Relaxed surfaces of ZrO2 (C2/m)

Miller indices refer to the conventional cell with roughly a = 18.1 Å, b = 4.0 Å, c = 10.3 Å, beta = 130.7°. A slab's termination, or an adsorbate's site, needn't be the most stable one. Unless it was free, the lattice is the bulk crystal's, which may come from another functional.

A (100) slab (24 O and 12 Zr atoms), relaxed in r2SCAN with the first 12 atoms held:
36
Lattice="3.9687 0 0 0 10.2424 0 0 0 27.6603" pbc="T T F"
Zr 1.984 8.526 11.696
O 0 1.437 11.872
O 1.984 3.599 11.854
O 1.984 6.705 12.318
Zr 1.984 1.7 12.389
O 1.984 9.815 13.248
O 1.984 1.948 14.413
O 1.984 5.058 15.342
Zr 1.984 10.062 15.271
O 0 0.083 15.789
O 1.984 8.164 15.806
Zr 1.984 3.236 15.965
O 0 6.066 7.645
O 0 9.387 8.4
Zr 0 4.28 8.549
O 0 2.241 8.715
O 1.984 4.343 9.006
Zr 0 7.535 8.989
O 1.984 7.365 9.692
Zr 0 0.605 9.767
O 0 5.456 10.31
O 1.984 0.375 10.489
Zr 1.984 5.293 10.966
O 0 8.667 11.042
O 0 3.096 16.618
Zr 1.984 6.469 16.694
O 1.984 1.145 17.172
O 0 6.307 17.351
Zr 0 0.915 17.893
O 1.984 4.398 17.968
Zr 0 4.228 18.671
O 1.984 7.42 18.654
O 0 9.521 18.945
Zr 0 7.483 19.112
O 0 2.375 19.26
O 0 5.697 20.015

A (110) slab (36 O and 18 Zr atoms), relaxed in r2SCAN:
54
Lattice="8.4108 0 0 -3.0999 8.7579 0 0 0 25.3632" pbc="T T F"
O 4.16 4.027 7.494
O 3.314 1.194 7.807
O 5.795 0.534 7.996
Zr 5.338 2.532 8.068
O 7.059 3.566 8.051
O -0.646 6.827 8.05
Zr 1.144 8.148 8.305
O 1.875 6.179 8.455
Zr 0.006 4.896 8.629
O 1.579 3.613 9.049
Zr 3.415 4.965 9.074
O 0.798 0.442 9.323
O 4.861 6.31 9.335
Zr 2.237 1.732 9.402
Zr -1.915 7.284 9.646
O 4.398 2.85 9.824
O 0.313 8.536 10.079
O -0.725 5.475 10.33
O 3.219 4.782 11.207
O 2.395 1.857 11.529
O -1.704 7.453 11.77
Zr 4.454 3.093 11.909
Zr 0.328 8.709 12.165
O 6.079 4.083 12.268
O 4.878 1.193 12.39
Zr -0.917 5.445 12.439
O 0.916 6.812 12.519
O 0.65 4.217 12.844
Zr 2.483 5.585 12.924
O -0.213 1.078 12.973
O 3.897 6.947 13.095
Zr 1.237 2.32 13.198
Zr 5.522 7.936 13.454
O 3.27 3.576 13.593
O 2.27 0.414 13.834
O -1.654 6.247 14.156
O 2.29 5.554 15.033
O 1.252 2.493 15.284
O -2.833 8.179 15.539
Zr 3.481 3.745 15.717
Zr 2.428 0.539 15.961
O 3.868 1.829 16.041
O 5.115 4.719 16.028
Zr -1.849 6.064 16.289
O -0.013 7.416 16.315
Zr 1.559 6.133 16.734
O -0.31 4.85 16.908
Zr 0.422 2.881 17.059
O 2.211 4.202 17.313
O 2.917 7.463 17.312
Zr 4.638 8.497 17.295
O 7.281 1.737 17.367
O 1.351 1.077 17.556
O 5.816 7.002 17.869

A (001) slab (24 O and 12 Zr atoms), relaxed in r2SCAN:
36
Lattice="3.9687 0 0 1.9844 9.076 0 0 0 30.6916" pbc="T T F"
O 3.969 2.318 6.865
Zr 1.984 2.509 7.472
O 1.984 4.36 8.076
O 1.984 1.283 8.987
O 3.969 6.583 9.034
Zr 1.984 5.971 9.212
O 1.984 8.123 9.532
Zr 3.969 8.6 9.876
O 1.984 5.315 11.03
O 3.969 8.519 11.844
Zr 1.984 5.036 12.948
O 1.984 3.04 13.062
O 3.969 5.42 13.52
O 1.984 7.148 13.554
Zr 3.969 7.74 13.643
O 1.984 0.328 14.805
Zr 1.984 2.327 14.85
O 1.984 4.591 15.295
O 3.969 2.725 15.397
Zr 3.969 4.989 15.842
O 3.969 6.989 15.887
Zr 3.969 8.652 17.049
O 3.969 0.168 17.137
O 1.984 1.897 17.171
O 3.969 4.276 17.63
Zr 3.969 2.28 17.744
O 3.969 7.873 18.847
O 3.969 2.001 19.662
Zr 3.969 7.793 20.816
O 1.984 8.269 21.16
Zr 3.969 1.346 21.479
O 1.984 0.734 21.658
O 3.969 6.034 21.705
O 3.969 2.956 22.616
Zr 3.969 4.808 23.219
O 1.984 4.999 23.826

A (010) slab (72 O and 36 Zr atoms), relaxed in r2SCAN:
108
Lattice="10.2424 0 0 1.5201 13.8251 0 0 0 24.9218" pbc="T T F"
O 9.355 1.59 7.068
O 2.407 12.235 7.068
O 6.294 0.571 7.339
O 2.352 2.066 7.259
O 9.411 11.76 7.259
O 5.469 13.254 7.339
Zr 0.577 2.969 7.524
O 5.516 3.091 7.52
O 1.276 4.823 7.48
O 10.486 9.002 7.48
O 6.246 10.735 7.52
Zr 11.185 10.857 7.524
Zr 7.576 2.21 7.567
O 8.648 4.011 7.56
O 3.115 9.814 7.56
Zr 4.186 11.615 7.567
Zr 4.196 1.453 7.653
Zr 7.567 12.372 7.653
Zr 1.677 5.46 9.316
Zr 10.086 8.365 9.316
Zr 5.259 3.919 9.435
Zr 8.54 4.747 9.41
O 3.573 4.849 9.385
O 9.802 6.322 9.409
O 1.961 7.503 9.409
O 8.19 8.976 9.385
Zr 3.222 9.078 9.41
Zr 6.504 9.906 9.435
O 7.45 2.601 9.52
O 10.599 3.406 9.48
O 6.682 5.289 9.466
O 5.081 8.536 9.466
O 1.164 10.419 9.48
O 4.312 11.224 9.52
O 4.336 1.821 9.559
O 7.427 12.004 9.559
O 8.71 4.079 11.436
O 1.413 4.915 11.355
O 10.349 8.91 11.355
O 3.053 9.746 11.436
Zr 7.615 2.108 11.546
Zr 0.591 2.886 11.502
O 5.491 3.265 11.455
O 6.272 10.56 11.455
Zr 11.171 10.939 11.502
Zr 4.147 11.717 11.546
O 6.298 0.584 11.615
Zr 4.179 1.43 11.637
O 9.425 1.462 11.574
O 2.278 1.944 11.584
O 9.484 11.882 11.584
O 2.337 12.363 11.574
Zr 7.583 12.395 11.637
O 5.465 13.241 11.615
O 3.603 4.969 13.338
Zr 1.702 5.482 13.285
O 6.698 5.45 13.348
O 9.826 6.329 13.306
O 1.937 7.497 13.306
Zr 10.061 8.343 13.285
O 5.064 8.375 13.348
O 8.159 8.856 13.338
Zr 5.29 4.026 13.42
Zr 8.508 4.805 13.376
Zr 3.254 9.02 13.376
Zr 6.472 9.799 13.42
O 7.414 2.833 13.486
O 10.633 3.648 13.467
O 1.129 10.177 13.467
O 4.348 10.992 13.486
O 4.468 1.998 13.566
O 7.294 11.827 13.566
O 5.525 3.507 15.442
O 8.674 4.312 15.402
O 1.545 5.091 15.363
O 10.217 8.734 15.363
O 3.089 9.513 15.402
O 6.238 10.319 15.442
O 6.322 0.59 15.513
O 9.442 1.624 15.456
O 2.308 2.063 15.537
Zr 7.583 2.165 15.512
Zr 0.622 2.994 15.487
Zr 11.14 10.831 15.487
Zr 4.179 11.66 15.512
O 9.454 11.762 15.537
O 2.321 12.201 15.456
O 5.441 13.235 15.513
Zr 4.204 1.453 15.606
Zr 7.558 12.372 15.606
Zr 1.685 5.459 17.269
Zr 10.077 8.366 17.269
O 4.605 2.089 17.441
O 7.476 2.902 17.362
O 10.607 3.822 17.402
Zr 5.304 3.944 17.398
Zr 8.547 4.702 17.355
Zr 3.215 9.123 17.355
Zr 6.459 9.881 17.398
O 1.155 10.003 17.402
O 4.287 10.923 17.362
O 7.157 11.736 17.441
O 9.83 6.342 17.583
O 1.933 7.484 17.583
O 3.529 4.847 17.663
O 8.233 8.978 17.663
O 6.769 5.322 17.853
O 4.994 8.503 17.853
